Relaxed structures: Sn3Al on amorphous Al2O3

The learned potential PET-MAD made the oxide and the electrode by melting and quenching. DFT then relaxed the atoms toward forces of 0.1 eV/Å.

A periodic stack of oxide and electrode (Al71O87Sn37), relaxed in r2SCAN:
195
Lattice="10.5 0 0 0 10.5 0 0 0 28.2554" pbc="T T T"
O 6.174 3.562 0.204
Al 2.81 6.074 0.213
O 8.934 4.757 0.305
Al 0.347 0.7 0.391
O 6.222 6.046 0.416
Al 5.786 1.883 0.504
O 3.464 4.334 0.521
O 4.011 1.52 0.567
O 1.725 10.066 0.821
Al 3.545 10.286 0.789
Al 2.808 2.776 0.916
O 1.053 6.131 0.879
Al 7.273 4.751 1.023
Al 1.092 8.084 1.022
Al 5.659 7.679 1.12
O 9.808 8.442 1.242
Al 10.099 5.414 1.488
O 4.009 6.852 1.483
O 4.937 9.554 1.618
O 10.16 1.329 1.875
O 6.211 1.515 2.151
O 8.913 6.367 2.387
O 8.063 9.9 2.461
O 2.299 2.529 2.602
O 0.198 4.246 2.635
O 6.64 7.767 2.563
O 1.883 7.942 2.624
O 7.367 4.255 2.692
Al 8.498 8.143 2.741
Al 6.295 10.27 2.655
Al 0.526 2.54 2.886
Al 3.266 6.759 3.114
Al 9.214 0.57 3.323
Al 6.628 2.818 3.507
O 2.647 5.173 3.63
Al 8.041 5.625 3.814
O 7.867 1.574 3.989
O 4.876 3.107 4.009
Al 1.026 8.493 4.038
Al 3.054 3.367 4.101
O 10.12 9.562 4.118
Al 0.777 5.105 4.24
O 10.392 1.677 4.252
O 5.928 9.677 4.258
O 4.228 7.518 4.44
Al 6.127 7.772 4.369
O 8.202 7.573 4.454
O 6.378 5.947 4.564
O 9.454 5.019 4.726
O 0.841 6.874 4.764
O 2.221 9.391 4.932
O 1.387 3.573 5.016
O 7.074 3.458 5.311
O 3.337 1.895 5.472
Al 7.905 1.863 5.8
Al 0.398 2.294 5.84
Al 4.989 2.616 5.823
Al 3.376 8.291 5.82
Al 2.682 0.331 5.914
Al 6.341 4.939 6.012
Al 5.893 10.028 6.001
Al 10.036 9.961 5.997
O 8.562 0.271 6.204
O 6.129 1.279 6.234
Al 8.155 7.558 6.254
O 6.55 8.35 6.274
O 0.939 0.627 6.364
O 4.135 9.811 6.42
O 9.356 2.907 6.521
Al 9.266 4.705 6.47
Al 0.734 7 6.618
O 9.834 8.252 6.605
O 4.96 4.145 6.664
O 7.821 5.792 6.75
O 2.351 7.502 6.932
O 0.113 5.508 7.156
Sn 2.165 2.86 8.797
Sn 1.209 9.508 9.367
Sn 4.623 0.528 9.803
Sn 9.687 1.303 10.012
Sn 2.253 6.492 10.121
Sn 4.447 4.296 10.204
Sn 7.672 5.328 10.188
Sn 7.443 9.525 10.177
Sn 9.705 7.547 10.339
Sn 0.033 4.337 10.438
Sn 5.407 7.322 10.408
Sn 6.894 2.376 10.454
Al 3.201 9.04 11.272
Sn 2.249 1.717 11.411
Sn 0.128 9.889 12.257
Al 3.227 4.319 12.732
Al 2.429 6.882 12.998
Sn 4.843 0.065 13.145
Sn 7.857 5.133 13.112
Sn 7.759 9.638 13.173
Sn 0.45 4.883 13.418
Sn 7.512 2.141 13.477
Sn 5.133 6.31 13.503
Al 2.315 9.396 13.996
Sn 2.641 1.992 14.466
Sn 5.229 3.484 14.65
Sn 10.154 2.38 14.753
Sn 8.565 7.259 14.955
Al 0.869 7.211 15.117
Sn 5.496 8.405 15.492
Sn 10.354 9.971 15.612
Al 7.461 2.422 16.623
Sn 3.113 9.602 16.706
Sn 7.598 10.112 17.257
Sn 10.194 3.693 17.41
Al 5.393 4.066 17.403
Sn 1.868 6.074 17.381
Al 5.054 1.006 17.455
Sn 2.878 3.039 17.524
Sn 7.84 7.056 17.893
Sn 4.644 6.917 17.965
Sn 0.629 9.821 18.442
Al 7.726 4.308 18.512
Al 8.657 1.606 19.099
Al 0.947 1.934 19.236
Sn 10.491 7.06 19.175
Al 3.826 9.34 19.367
Sn 6.471 10.416 19.964
Sn 3.815 1.588 20.091
Al 6.296 2.815 20.153
O 0.743 2.37 20.947
O 3.394 8.618 20.991
O 6.454 6.952 21.437
Al 10.041 1.109 21.5
O 1.623 5.015 21.598
Al 4.813 7.742 21.748
O 0.443 9.953 21.696
O 6.069 3.558 21.793
Al 0.44 6.362 21.895
Al 1.987 9.173 21.973
Al 5.93 5.294 22.084
O 4.288 5.965 22.077
O 9.44 7.406 22.243
Al 0.603 3.553 22.348
O 8.754 0.241 22.368
Al 3.033 4.774 22.707
Al 7.73 7.152 22.677
O 1.606 7.572 22.697
Al 9.487 9.191 22.729
O 9.779 2.375 22.925
O 6.557 0.977 23.015
O 5.147 8.958 22.985
O 2.129 3.228 23.187
O 10.351 5.074 23.225
Al 5.644 2.442 23.38
O 7.019 5.699 23.481
O 2.465 10.08 23.46
Al 8.241 1.62 23.552
O 7.838 8.636 23.554
O 4.452 3.799 23.812
Al 6.799 9.968 23.962
O 4.306 1.233 24.158
O 7.181 3.014 24.244
Al 4.169 9.844 24.154
O 2.876 5.645 24.311
Al 2.179 7.208 24.313
O 10.331 9.464 24.277
Al 3.066 2.425 24.4
Al 1.212 10.483 24.657
Al 7.133 4.63 24.892
Al 10.325 5.385 24.925
O 8.078 0.511 25.038
O 3.292 8.345 25.091
O 1.526 1.598 25.201
O 0.639 6.951 25.203
O 5.656 9.725 25.319
Al 4.005 4.829 25.424
O 8.675 5.116 25.63
Al 10.372 8.467 25.737
O 3.109 3.355 25.974
O 5.744 4.739 26.001
O 0.448 4.276 26.244
O 1.253 9.58 26.235
Al 1.486 2.858 26.45
Al 8.22 1.026 26.703
Al 2.762 8.782 26.695
O 9.152 8.01 26.786
O 8.967 2.51 26.914
Al 9.302 4.135 26.967
O 3.804 5.881 26.952
Al 5.808 9.786 27.044
O 4.061 9.7 27.428
O 6.562 0.859 27.503
O 9.35 0.052 27.778
Al 5.13 4.913 27.758
O 2.22 7.743 27.932
O 1.376 2.197 28.115
O 6.793 8.715 28.123
Al 8.666 8.899 28.152

A periodic stack of oxide and electrode (Al71O87Sn37), relaxed in r2SCAN:
195
Lattice="10.5 0 0 0 10.5 0 0 0 28.0336" pbc="T T T"
O 10.282 7.38 0.096
O 4.652 2.318 0.172
O 3.962 5.185 0.172
O 6.792 4.142 0.312
Al 5.944 8.555 0.258
O 5.775 10.248 0.367
O 0.471 1.653 0.614
Al 5.134 3.975 0.648
O 7.62 8.146 0.744
Al 0.643 3.412 0.787
O 4.496 7.699 0.819
Al 2.425 5.265 1.037
Al 5.663 1.201 1.223
O 0.497 9.608 1.158
Al 7.951 3.558 1.433
O 7.379 1.811 1.663
O 2.198 3.634 1.72
O 9.702 3.933 1.655
Al 0.315 7.872 1.837
O 1.757 6.671 1.862
Al 0.797 0.602 2.046
O 4.843 4.027 2.436
O 9.273 6.953 2.544
O 6.178 6.762 2.593
Al 4.566 7.552 2.571
Al 7.681 7.791 2.603
O 4.702 1.453 2.725
Al 8.152 0.744 2.835
O 2.28 1.067 2.832
Al 3.361 2.78 2.818
O 7.727 4.529 2.891
O 7.542 9.6 3.007
O 9.915 0.813 3.108
O 4.413 9.151 3.074
Al 6.076 5.085 3.21
Al 9.413 5.228 3.179
Al 3.704 0.132 3.406
O 0.875 8.253 3.623
O 3.702 6.445 3.658
Al 1.881 6.672 3.684
O 0.576 5.383 3.869
O 2.73 3.336 4.429
O 7.892 1.274 4.498
O 7.508 7.708 4.599
Al 7.468 9.44 4.842
Al 9.814 0.82 4.93
O 6.21 5.205 4.923
O 3.612 0.127 5.15
O 8.983 5.216 5.178
Al 0.147 8.795 5.207
O 9.13 9.735 5.277
O 10.154 2.449 5.428
Al 1.25 3.171 5.513
Al 7.555 6.257 5.53
O 2.074 6.577 5.493
Al 0.373 5.948 5.649
Al 3.834 6.433 5.575
O 0.898 10.432 5.601
Al 6.75 1.655 5.776
O 5.287 2.594 5.861
Al 3.714 3.23 5.941
O 6.261 10.334 5.858
O 4.682 7.864 6
O 10.173 7.44 6.142
Al 4.64 9.553 6.192
Al 2.382 0.475 6.392
Al 9.248 3.783 6.41
O 4.196 4.856 6.394
O 7.571 3.118 6.455
Al 6.054 4.311 6.536
O 0.556 4.436 6.49
O 2.368 2.241 6.588
O 6.992 5.834 7.134
O 3.481 10.097 7.516
Al 7.227 6.167 8.878
Sn 9.951 7.468 8.948
Sn 7.732 9.496 8.885
Sn 2.578 7.062 9.182
Sn 9.179 4.296 9.253
Al 3.25 9.882 9.304
Sn 5.733 3.621 9.484
Sn 0.641 1.065 9.603
Sn 1.698 4.164 9.606
Sn 8.03 1.681 10.029
Sn 5.445 7.807 10.17
Sn 3.487 1.908 10.435
Al 5.69 0.201 10.834
Al 1.11 8.904 10.75
Sn 8.661 8.134 11.514
Al 2.31 5.997 11.813
Sn 5.149 5.134 11.928
Sn 10.143 4.777 12.087
Sn 0.197 1.76 12.54
Sn 7.69 2.839 12.976
Sn 2.239 8.52 13.291
Sn 2.942 0.993 13.362
Sn 7.697 5.963 13.372
Al 4.949 7.683 13.374
Sn 8.858 10.202 13.551
Sn 5.901 10.472 13.688
Sn 3.363 3.884 13.838
Al 1.399 5.851 14.344
Sn 10.394 8.518 15.324
Sn 5.736 2.647 15.402
Sn 3.899 6.282 15.749
Sn 9.255 2.603 15.785
Sn 1.205 0.93 15.902
Sn 9.625 5.62 15.902
Al 5.478 8.772 15.904
Sn 6.639 5.598 16.374
Sn 7.827 9.394 17.29
Sn 3.416 9.504 17.62
Al 7.312 1.729 17.918
Sn 4.33 2.075 17.985
Sn 2.258 5.795 18.122
Sn 1.459 2.875 18.227
Sn 0.489 8.817 18.22
Al 9.926 0.9 18.256
Sn 6.294 4.18 18.93
Sn 7.088 7.151 18.988
Al 5.758 10.116 19.029
Sn 9.841 6.065 19.084
Al 4.354 7.203 19.133
Al 9.181 3.273 19.222
O 3.889 7.633 20.881
O 5.534 10.21 20.91
O 9.001 3.074 21.072
O 2.164 5.012 21.214
Al 7.475 3.845 21.493
Al 2.622 6.593 21.587
O 1.114 7.545 21.622
O 0.998 2.293 21.726
O 6.113 2.612 21.672
Al 9.059 6.714 21.74
Al 4.269 9.18 21.657
O 2.698 10.099 21.694
O 10.433 0.001 21.909
Al 6.391 0.9 21.937
O 7.618 5.644 21.851
Al 1.144 9.231 21.97
Al 9.799 1.81 22.077
O 8.498 8.307 22.093
O 8.108 0.802 22.189
O 3.377 2.538 22.178
Al 1.943 3.697 22.209
Al 2.263 1.188 22.328
O 4.926 5.082 22.502
Al 4.821 3.374 22.606
Al 8.936 9.822 22.654
Al 6.459 5.511 23.174
O 9.873 6.325 23.349
O 4.653 8.754 23.307
O 2.719 6.739 23.398
O 5.608 0.727 23.52
O 7.304 3.901 23.52
Al 0.983 7.121 23.701
O 0.987 8.886 23.718
O 9.909 2.475 23.799
O 1.753 0.93 24.008
O 1.894 3.857 24.024
O 6.055 6.785 24.285
Al 4.146 7.222 24.338
O 9.265 10.119 24.381
O 4.78 3.277 24.459
Al 8.505 3.175 24.625
Al 5.018 9.886 24.694
Al 0.539 10.244 24.795
Al 5.778 1.89 24.866
Al 1.081 2.391 24.873
Al 3.321 4.14 25.138
Al 9.474 6.025 25.078
O 6.733 9.469 25.32
O 7.505 1.785 25.374
O 0.638 6.516 25.433
Al 6.853 7.703 25.517
O 9.07 4.462 25.615
O 3.877 5.804 25.597
O 3.874 8.694 25.568
Al 8.151 0.084 25.66
O 4.72 0.84 25.807
O 0.248 1.246 25.985
O 8.505 7.328 25.967
O 2.623 2.82 26.174
O 0.919 9.33 26.291
Al 2.591 9.062 26.756
O 5.819 7.425 26.879
Al 3.569 1.515 26.973
Al 0.961 6.542 27.132
O 9.004 10.01 27.135
Al 4.199 6.691 27.253
O 2.501 7.366 27.329
Al 0.401 0.184 27.457
O 2.612 0.163 27.528
Al 8.894 8.256 27.535
O 1.136 4.906 27.864

A periodic stack of oxide and electrode (Al71O87Sn37), relaxed in r2SCAN:
195
Lattice="10.5 0 0 0 10.5 0 0 0 28.9" pbc="T T T"
O 8.296 9.856 0.034
Al 4.047 1.49 0.249
O 4.941 3.03 0.209
O 5.998 7.735 0.44
O 5.396 0.173 0.539
Al 9.627 5.554 0.49
Al 2.438 5.694 0.537
Al 4.751 9.031 0.66
Al 10.126 9.832 0.743
Al 6.564 3.431 0.796
O 9.04 3.849 0.755
Al 7.102 0.24 0.973
O 10.184 1.06 1.008
O 7.481 1.941 0.974
O 0.765 5.302 1.013
O 8.503 6.659 1.042
O 1.507 9.777 0.976
O 2.604 7.343 1.167
Al 1.561 1.049 1.517
Al 6.919 6.654 1.62
O 6.113 5.001 1.676
Al 9.245 2.347 1.79
O 3.37 1.521 2.056
O 2.922 4.756 2.062
O 9.767 8.971 2.22
O 4.291 9.121 2.365
O 0.675 2.721 2.485
Al 1.204 4.423 2.565
O 7.088 9.922 2.596
Al 4.576 4.93 2.688
Al 3.224 7.761 2.784
O 4.529 6.604 3.245
O 7.2 7.366 3.249
O 1.182 0.316 3.292
O 8.452 2.244 3.317
Al 8.34 8.791 3.28
Al 0.542 9.186 3.471
Al 5.483 9.863 3.527
Al 4.016 2.17 3.582
O 4.88 3.696 3.844
O 5.437 1.093 3.88
O 1.886 8.063 3.903
O 0.424 4.934 3.98
Al 0.988 1.865 4.066
Al 7.196 1.612 4.332
Al 5.825 7.15 4.418
O 2.524 2.663 4.525
O 9.63 8.771 4.552
O 5.381 8.742 4.811
O 7.862 0.259 5.203
O 6.156 5.742 5.394
O 0.066 1.483 5.466
O 2.66 5.814 5.507
O 6.887 2.822 5.571
Al 0.069 5.142 5.65
Al 1.924 7.375 5.671
Al 2.701 4.089 5.806
Al 5.624 4.059 5.899
O 0.249 6.851 6.117
Al 9.186 0.575 6.22
O 8.933 4.764 6.197
Al 9.53 8.14 6.207
O 8.001 7.473 6.544
O 4.135 3.619 6.581
O 1.047 3.872 6.561
Al 7.511 5.852 6.599
O 2.056 8.791 6.66
Al 8.031 3.339 6.818
Al 0.465 2.274 7.047
O 9.929 9.672 7.045
O 9.141 2.085 7.337
O 6.79 4.441 7.438
Al 1.154 9.864 7.668
O 1.373 1.07 7.837
Sn 5.986 10.052 8.471
Sn 4.135 7.784 8.97
Sn 4.262 2.187 9.486
Sn 7.028 7.172 9.531
Sn 0.724 9 10.353
Sn 8.065 9.759 10.877
Sn 1.613 2.941 11.04
Sn 6.492 3.35 11.074
Sn 9.187 2.206 11.345
Sn 8.75 5.472 11.269
Sn 4.495 5.763 11.445
Sn 1.2 6.002 11.386
Sn 5.207 10.493 11.41
Sn 3.223 8.492 11.883
Sn 1.169 0.324 12.598
Sn 6.82 7.351 12.566
Sn 4.035 2.529 12.697
Al 9.701 8.257 12.719
Al 7.089 1.806 13.541
Sn 0.684 5.594 14.328
Sn 3.857 5.36 14.649
Sn 9.64 3.063 14.82
Sn 9.077 10.458 14.771
Al 8.334 6.403 14.938
Sn 3.51 8.467 14.912
Sn 6.623 4.152 15.147
Sn 4.789 0.975 15.235
Sn 6.544 8.899 15.391
Al 1.664 0.104 15.5
Sn 2.365 2.921 15.535
Sn 0.12 8.098 15.739
Al 5.813 2.859 17.595
Sn 5.099 5.666 17.594
Al 3.448 9.28 17.711
Sn 9.112 3.356 17.798
Al 6.878 7.762 18.049
Al 5.969 10.441 18.099
Sn 1.677 3.547 18.413
Sn 2.315 6.505 18.356
Sn 8.679 0.425 18.507
Sn 1.248 0.464 18.475
Sn 9.614 8.076 18.525
Al 3.826 1.426 18.782
Al 8.568 5.599 19.161
Al 4.181 3.907 19.917
Al 1.712 8.654 19.868
Sn 7.099 3.001 20.032
Sn 4.987 8.251 20.06
Al 6.245 5.795 20.641
O 9.558 5.627 20.686
Sn 5.361 0.546 20.976
Al 10.306 7.05 21.506
O 1.111 8.31 21.549
O 3.541 3.6 21.667
Al 10.247 4.41 21.74
O 0.544 2.839 21.871
O 7.087 6.073 22.291
O 9.008 0.616 22.445
O 0.769 5.7 22.381
O 9.051 7.923 22.438
Al 2.248 2.626 22.487
Al 4.795 4.658 22.457
O 2.353 0.942 22.818
Al 9.699 2.106 22.846
O 8.916 3.784 22.803
Al 9.191 9.577 23.14
O 3.834 5.973 23.23
Al 1.662 8.77 23.169
O 3.368 9.068 23.254
Al 7.598 4.788 23.403
Al 7.528 7.416 23.442
Al 3.884 0.425 23.511
Al 2.103 5.576 23.576
O 6.045 3.973 23.675
O 2.055 3.799 23.867
O 5.836 7.804 24.033
O 0.295 9.559 23.969
Al 4.064 7.615 24.065
O 1.784 7.244 24.204
O 7.852 9.135 24.232
O 4.109 2.189 24.278
O 10.04 2.104 24.587
O 8.122 6.048 24.608
Al 5.692 2.669 24.931
O 4.833 10.291 24.928
Al 6.26 9.272 24.985
O 7.161 1.831 25.339
Al 3.158 3.508 25.316
O 0.121 5.15 25.505
O 2.766 5.386 25.644
Al 0.277 3.367 25.657
Al 0.308 9.46 25.736
Al 8.791 1.466 25.753
O 3.78 7.928 25.822
Al 1.268 6.543 25.877
O 10.358 7.702 25.909
Al 9.137 6.351 26.088
O 1.83 2.693 26.238
O 4.759 3.582 26.182
O 9.298 10.308 26.294
O 1.732 10.183 26.431
Al 4.178 9.645 26.609
O 9.459 2.744 26.841
O 5.978 9.069 26.763
Al 3.639 6.449 26.887
O 8.039 7.552 27.012
O 5.432 6.136 27.075
Al 2.256 1.212 27.15
O 3.977 0.842 27.308
Al 6.367 7.52 27.547
Al 8.896 9.002 27.525
O 9.33 5.384 27.629
O 1.926 6.958 27.551
Al 5.121 4.354 27.724
Al 8.614 3.803 27.904
O 6.906 4.041 28.034
O 3.619 8.89 28.233
O 3.584 5.17 28.252
O 0.002 8.749 28.26
Al 1.873 8.472 28.682
O 2.204 1.679 28.835
